Relaxed structures from a DFT study of these cases:
- Cl in place of one Pd atom 1.9 Å below the Pd(100) surface
- Cl in place of one Pd atom 3.9 Å below the Pd(100) surface

They can include metastable forms, forms that only their symmetry keeps from distorting, and reference structures, such as a clean host or a free molecule. Many lattices were held, and may come from another functional. Learned potentials proposed many of the starting structures, and made any amorphous part.

A slab (1 Cl and 47 Pd atoms), relaxed in rev-vdW-DF2 with the first 16 atoms held:
48
Lattice="7.8173 0 0 0 7.8173 0 0 0 23.3" pbc="T T F"
Pd 0 0 5.5
Pd 3.909 0 5.5
Pd 1.954 1.954 5.5
Pd 5.863 1.954 5.5
Pd 0 3.909 5.5
Pd 3.909 3.909 5.5
Pd 1.954 5.863 5.5
Pd 5.863 5.863 5.5
Pd 1.954 0 7.454
Pd 5.863 0 7.454
Pd 0 1.954 7.454
Pd 3.909 1.954 7.454
Pd 1.954 3.909 7.454
Pd 5.863 3.909 7.454
Pd 0 5.863 7.454
Pd 3.909 5.863 7.454
Pd 3.908 0 9.401
Pd 7.814 0 9.389
Pd 1.954 1.953 9.397
Pd 5.864 1.957 9.403
Pd 0.003 3.909 9.407
Pd 3.909 3.908 9.406
Pd 1.954 5.864 9.397
Pd 5.864 5.86 9.403
Pd 5.863 0 11.345
Pd 1.945 3.908 11.349
Pd 1.955 0 11.356
Pd 0.013 1.942 11.363
Pd 3.899 1.943 11.355
Pd 5.878 3.908 11.352
Pd 0.013 5.874 11.363
Pd 3.899 5.874 11.355
Pd 3.898 3.908 13.247
Pd 0.028 0 13.311
Pd 1.965 1.918 13.335
Pd 5.865 1.949 13.277
Pd 0.023 3.909 13.328
Pd 1.965 5.899 13.335
Pd 5.865 5.868 13.277
Pd 3.882 0 13.357
Pd 5.78 0 15.239
Pd 0.005 1.99 15.232
Pd 3.935 2.024 15.203
Pd 1.98 3.909 15.232
Pd 5.854 3.909 15.219
Pd 0.005 5.827 15.231
Pd 3.935 5.794 15.203
Cl 7.716 0 16.679

A slab (1 Cl and 47 Pd atoms), relaxed in rev-vdW-DF2 with the first 16 atoms held:
48
Lattice="7.8173 0 0 0 7.8173 0 0 0 23.3" pbc="T T F"
Pd 0 0 5.5
Pd 3.909 0 5.5
Pd 1.954 1.954 5.5
Pd 5.863 1.954 5.5
Pd 0 3.909 5.5
Pd 3.909 3.909 5.5
Pd 1.954 5.863 5.5
Pd 5.863 5.863 5.5
Pd 1.954 0 7.454
Pd 5.863 0 7.454
Pd 0 1.954 7.454
Pd 3.909 1.954 7.454
Pd 1.954 3.909 7.454
Pd 5.863 3.909 7.454
Pd 0 5.863 7.454
Pd 3.909 5.863 7.454
Pd 0 -0.001 9.4
Pd 3.909 -0.001 9.413
Pd 1.962 1.961 9.397
Pd 5.855 1.961 9.397
Pd 0 3.908 9.413
Pd 3.909 3.909 9.398
Pd 1.961 5.855 9.397
Pd 5.856 5.855 9.398
Pd 0 1.999 11.338
Pd 0 5.821 11.342
Pd 1.999 7.815 11.339
Pd 5.821 7.816 11.341
Pd 3.909 1.976 11.378
Pd 1.977 3.909 11.378
Pd 5.841 3.909 11.379
Pd 3.909 5.839 11.38
Cl 0.014 0.025 12.992
Pd 3.91 -0.001 13.346
Pd 0.001 3.908 13.345
Pd 1.974 1.972 13.354
Pd 5.846 1.971 13.353
Pd 3.908 3.906 13.373
Pd 1.972 5.845 13.352
Pd 5.847 5.846 13.352
Pd 3.911 1.943 15.306
Pd 0.001 1.953 15.283
Pd 1.944 3.91 15.305
Pd 5.875 3.91 15.303
Pd 0.001 5.866 15.277
Pd 3.911 5.873 15.303
Pd 1.954 7.815 15.282
Pd 5.868 7.815 15.278

A slab (1 Cl and 47 Pd atoms), relaxed in rev-vdW-DF2 with the first 16 atoms held:
48
Lattice="7.8173 0 0 0 7.8173 0 0 0 23.3" pbc="T T F"
Pd 0 0 5.5
Pd 3.909 0 5.5
Pd 1.954 1.954 5.5
Pd 5.863 1.954 5.5
Pd 0 3.909 5.5
Pd 3.909 3.909 5.5
Pd 1.954 5.863 5.5
Pd 5.863 5.863 5.5
Pd 1.954 0 7.454
Pd 5.863 0 7.454
Pd 0 1.954 7.454
Pd 3.909 1.954 7.454
Pd 1.954 3.909 7.454
Pd 5.863 3.909 7.454
Pd 0 5.863 7.454
Pd 3.909 5.863 7.454
Pd 0 0 9.379
Pd 3.908 0 9.399
Pd 1.948 1.948 9.406
Pd 5.869 1.948 9.406
Pd 0 3.908 9.4
Pd 3.908 3.908 9.411
Pd 1.948 5.869 9.406
Pd 5.869 5.869 9.406
Pd 3.908 1.932 11.344
Pd 1.932 3.908 11.344
Pd 5.885 3.908 11.343
Pd 3.908 5.884 11.343
Pd -0.001 1.907 11.374
Pd 0 5.908 11.373
Pd 1.908 7.816 11.373
Pd 5.909 7.816 11.373
Pd 3.908 3.908 13.232
Pd 1.933 1.932 13.263
Pd 5.883 1.932 13.262
Pd 0 3.907 13.29
Pd 1.933 5.883 13.262
Pd 5.884 5.883 13.262
Pd 3.908 7.816 13.29
Pd -0.001 1.986 15.175
Pd 3.908 1.973 15.176
Pd 1.974 3.907 15.177
Pd 5.843 3.907 15.177
Pd -0.001 5.828 15.174
Pd 3.908 5.842 15.176
Pd 1.988 7.816 15.176
Pd 5.829 7.816 15.174
Cl 7.816 7.815 16.633

A slab (1 Cl and 47 Pd atoms), relaxed in rev-vdW-DF2 with the first 16 atoms held:
48
Lattice="7.8173 0 0 0 7.8173 0 0 0 23.3" pbc="T T F"
Pd 0 0 5.5
Pd 3.909 0 5.5
Pd 1.954 1.954 5.5
Pd 5.863 1.954 5.5
Pd 0 3.909 5.5
Pd 3.909 3.909 5.5
Pd 1.954 5.863 5.5
Pd 5.863 5.863 5.5
Pd 1.954 0 7.454
Pd 5.863 0 7.454
Pd 0 1.954 7.454
Pd 3.909 1.954 7.454
Pd 1.954 3.909 7.454
Pd 5.863 3.909 7.454
Pd 0 5.863 7.454
Pd 3.909 5.863 7.454
Pd 1.964 1.973 9.393
Pd 5.852 1.956 9.394
Pd 3.91 3.918 9.408
Pd 7.816 3.92 9.394
Pd 1.96 5.862 9.408
Pd 5.854 5.862 9.407
Pd 3.91 7.812 9.409
Pd 7.798 7.809 9.392
Pd 3.935 1.974 11.378
Pd 7.767 2.006 11.372
Pd 1.961 3.924 11.386
Pd 5.867 3.907 11.368
Pd 7.799 5.839 11.377
Pd 3.912 5.862 11.382
Pd 5.85 7.812 11.385
Cl 1.727 0.23 11.5
Pd 3.922 3.916 13.344
Pd 5.86 5.853 13.345
Pd 1.966 1.99 13.382
Pd 5.859 1.963 13.356
Pd 7.811 3.916 13.356
Pd 1.961 5.852 13.356
Pd 3.924 7.813 13.356
Pd 7.785 7.809 13.382
Pd 3.93 1.96 15.294
Pd 7.806 1.97 15.296
Pd 1.965 3.903 15.297
Pd 5.862 3.913 15.293
Pd 7.816 5.844 15.294
Pd 3.918 5.858 15.285
Pd 1.966 7.809 15.276
Pd 5.873 7.811 15.298
